Relaxed crystal structures

Cu2Mn3Te4 (I-42m), relaxed in r2SCANh:
{"group": "I-42m", "cell": {"a": 6.325, "c": 11.962}, "sites": [["Mn", "2b", 0, 0, 0.5], ["Mn", "4c", 0, 0.5, 0], ["Cu", "4e", 0, 0, 0.2658], ["Te", "8i", 0.2462, 0.2462, 0.1325]]}

Cu2Mn4WTe8 (P-42m), relaxed in r2SCAN+rVV10:
{"group": "P-42m", "cell": {"a": 5.916, "c": 12.136}, "sites": [["Mn", "1a", 0, 0, 0], ["Mn", "1d", 0.5, 0.5, 0], ["Mn", "2e", 0.5, 0, 0], ["W", "1c", 0, 0, 0.5], ["Cu", "2f", 0.5, 0, 0.5], ["Te", "4n", 0.25, 0.25, 0.1405], ["Te", "4n", 0.2468, 0.2468, 0.6257]]}

Cu3Mn4VTe8 (P-42m), relaxed in r2SCAN+rVV10:
{"group": "P-42m", "cell": {"a": 5.887, "c": 12.189}, "sites": [["Mn", "1a", 0, 0, 0], ["Mn", "1d", 0.5, 0.5, 0], ["Mn", "2e", 0.5, 0, 0], ["V", "1c", 0, 0, 0.5], ["Cu", "2f", 0.5, 0, 0.5], ["Cu", "1b", 0.5, 0.5, 0.5], ["Te", "4n", 0.2503, 0.2503, 0.1406], ["Te", "4n", 0.2418, 0.2418, 0.6277]]}

Cu2Mn2WTe6 (P-421m), relaxed in r2SCAN+rVV10:
{"group": "P-42_1m", "cell": {"a": 5.85, "c": 18.079}, "sites": [["Mn", "2a", 0, 0, 0], ["Mn", "2c", 0, 0.5, 0.0001], ["W", "2c", 0, 0.5, 0.3387], ["Cu", "4d", 0, 0, 0.3383], ["Te", "4e", 0.2502, 0.7502, 0.0954], ["Te", "4e", 0.249, 0.749, 0.4237], ["Te", "4e", 0.2523, 0.7523, 0.7469]]}

CuMn4SbTe3 (Cm), relaxed in r2SCAN+rVV10:
{"group": "Cm", "cell": {"a": 8.771, "b": 8.732, "c": 6.018, "beta": 90.58}, "sites": [["Mn", "2a", 0, 0, 0], ["Mn", "2a", 0.4862, 0, -0.0037], ["Mn", "4b", 0.2421, 0.2447, -0.0045], ["Cu", "2a", 0.002, 0, 0.4795], ["Sb", "2a", 0.2523, 0, 0.2725], ["Te", "2a", 0.7414, 0, 0.26], ["Te", "4b", -0.01, 0.2508, 0.7228]]}

Cu2MnWTe5 (P-421m), relaxed in r2SCAN+rVV10:
{"group": "P-42_1m", "cell": {"a": 5.8, "c": 29.954}, "sites": [["Mn", "2a", 0, 0, 0], ["Mn", "2c", 0, 0.5, 0], ["W", "2c", 0, 0.5, 0.2058], ["W", "2c", 0, 0.5, 0.5981], ["Cu", "4d", 0, 0, 0.2055], ["Cu", "4d", 0, 0, 0.4019], ["Te", "4e", 0.2499, 0.7499, 0.058], ["Te", "4e", 0.25, 0.75, 0.2575], ["Te", "4e", 0.2504, 0.7504, 0.4538], ["Te", "4e", 0.2496, 0.7496, 0.65], ["Te", "4e", 0.2514, 0.7514, 0.8463]]}

Cu2MnWTe5 (C2), relaxed in r2SCAN+rVV10:
{"group": "C2", "cell": {"a": 7.031, "b": 12.178, "c": 21.843, "beta": 93.38}, "sites": [["Cu", "4c", 0.0245, 0, 0.6333], ["Cu", "4c", 0.1983, 0.8378, 0.6937], ["Cu", "4c", 0.1989, 0.1625, 0.6957], ["Cu", "4c", 0.2103, 0.4997, 0.6954], ["Mn", "4c", 0.023, 0.3332, 0.6251], ["Mn", "4c", 0.0231, 0.6667, 0.6249], ["W", "2a", 0, 0.4474, 0], ["W", "2a", 0, 0.9501, 0], ["W", "4c", 0.2498, 0.6995, 0], ["Te", "4c", 0.0157, 0.117, 0.0831], ["Te", "4c", 0.0157, 0.6146, 0.0824], ["Te", "4c", 0.0419, 0.3331, 0.7449], ["Te", "4c", 0.0466, 0.9986, 0.7505], ["Te", "4c", 0.0475, 0.6683, 0.7446], ["Te", "4c", 0.1737, 0.1601, 0.5736], ["Te", "4c", 0.1741, 0.8398, 0.5728], ["Te", "4c", 0.193, 0.4999, 0.5735], ["Te", "4c", 0.234, 0.8656, 0.9167], ["Te", "4c", 0.2367, 0.3661, 0.917]]}

Cu2MnWTe5 (P3), relaxed in r2SCAN+rVV10:
{"group": "P3", "cell": {"a": 7.074, "c": 21.107}, "sites": [["W", "1a", 0, 0, 0], ["W", "3d", 0.4974, 0.0021, -0.0003], ["Te", "1c", "2/3", "1/3", 0.0858], ["Te", "3d", 0.1708, 0.3341, 0.0848], ["Te", "1c", "2/3", "1/3", 0.9136], ["Te", "3d", 0.1704, 0.3334, 0.9148], ["Te", "3d", 0.3439, 0.0028, 0.2527], ["Mn", "1a", 0, 0, 0.2934], ["Cu", "1b", "1/3", "2/3", 0.2964], ["Cu", "1c", "2/3", "1/3", 0.299], ["Te", "1a", 0, 0, 0.419], ["Te", "1b", "1/3", "2/3", 0.4167], ["Te", "1c", "2/3", "1/3", 0.4183], ["Mn", "3d", 0.3361, -0.0015, 0.4855], ["Te", "3d", 0.6672, -0.0001, 0.5652], ["Cu", "3d", 0.3344, -0.0002, 0.6211], ["Cu", "3d", 0.666, -0.0021, 0.6902], ["Te", "3d", 0.3351, 0.0024, 0.7403]]}
